Relaxed crystal structures

La3Pd4Zn7 (C2/m), relaxed in r2SCAN:
{"group": "C2/m", "cell": {"a": 15.576, "b": 4.424, "c": 9.349, "beta": 123.7}, "sites": [["La", "2a", 0, 0, 0], ["La", "4i", 0.3016, 0, 0.3008], ["Pd", "4i", 0.1132, 0, 0.8335], ["Pd", "4i", 0.3343, 0, 0.7054], ["Zn", "2c", 0, 0, 0.5], ["Zn", "4i", 0.1316, 0, 0.4113], ["Zn", "4i", 0.3241, 0, 0.9821], ["Zn", "4i", 0.4972, 0, 0.7017]]}

TiIr4Zn3 (Im-3m), relaxed in r2SCAN:
{"group": "Im-3m", "cell": {"a": 6.041}, "sites": [["Ti", "2a", 0, 0, 0], ["Zn", "6b", 0, 0.5, 0.5], ["Ir", "8c", 0.25, 0.25, 0.25]]}

LiIrPd3Zn3 (R-3m), relaxed in r2SCAN:
{"group": "R-3m", "cell": {"a": 8.454, "c": 5.232}, "sites": [["Li", "3a", 0, 0, 0], ["Ir", "3b", 0, 0, 0.5], ["Zn", "9e", 0.5, 0, 0], ["Pd", "9d", 0.5, 0, 0.5]]}

LiIrCuZn3 (P3m1), relaxed in r2SCAN:
{"group": "P3m1", "cell": {"a": 4.193, "c": 5.149}, "sites": [["Ir", "1a", 0, 0, 0], ["Zn", "1b", "1/3", "2/3", 0.1902], ["Li", "1c", "2/3", "1/3", 0.3193], ["Zn", "1a", 0, 0, 0.4996], ["Cu", "1b", "1/3", "2/3", 0.6938], ["Zn", "1c", "2/3", "1/3", 0.8307]]}

LiRhPd3Zn3 (R-3m), relaxed in r2SCAN:
{"group": "R-3m", "cell": {"a": 8.459, "c": 5.214}, "sites": [["Li", "3a", 0, 0, 0], ["Rh", "3b", 0, 0, 0.5], ["Zn", "9e", 0.5, 0, 0], ["Pd", "9d", 0.5, 0, 0.5]]}

LiIrPt3Zn3 (R-3m), relaxed in r2SCAN:
{"group": "R-3m", "cell": {"a": 8.481, "c": 5.229}, "sites": [["Li", "3a", 0, 0, 0], ["Ir", "3b", 0, 0, 0.5], ["Zn", "9e", 0.5, 0, 0], ["Pt", "9d", 0.5, 0, 0.5]]}

LiIrPd3Zn3 (Cmme), relaxed in r2SCAN:
{"group": "Cmme", "cell": {"a": 6.022, "b": 8.442, "c": 8.524}, "sites": [["Li", "4e", 0.25, 0.25, 0], ["Pd", "4c", 0, 0, 0], ["Ir", "4g", 0, 0.25, 0.2553], ["Pd", "4g", 0, 0.25, 0.7501], ["Zn", "8l", 0.25, 0, 0.2446], ["Zn", "4f", 0.25, 0.25, 0.5], ["Pd", "4d", 0, 0, 0.5]]}

LiIrPd3CdZn2 (Cmme), relaxed in r2SCAN:
{"group": "Cmme", "cell": {"a": 6.159, "b": 8.61, "c": 8.646}, "sites": [["Li", "4e", 0.25, 0.25, 0], ["Pd", "4c", 0, 0, 0], ["Ir", "4g", 0, 0.25, 0.2382], ["Pd", "4g", 0, 0.25, 0.7653], ["Zn", "8l", 0.25, 0, 0.2416], ["Cd", "4f", 0.25, 0.25, 0.5], ["Pd", "4d", 0, 0, 0.5]]}
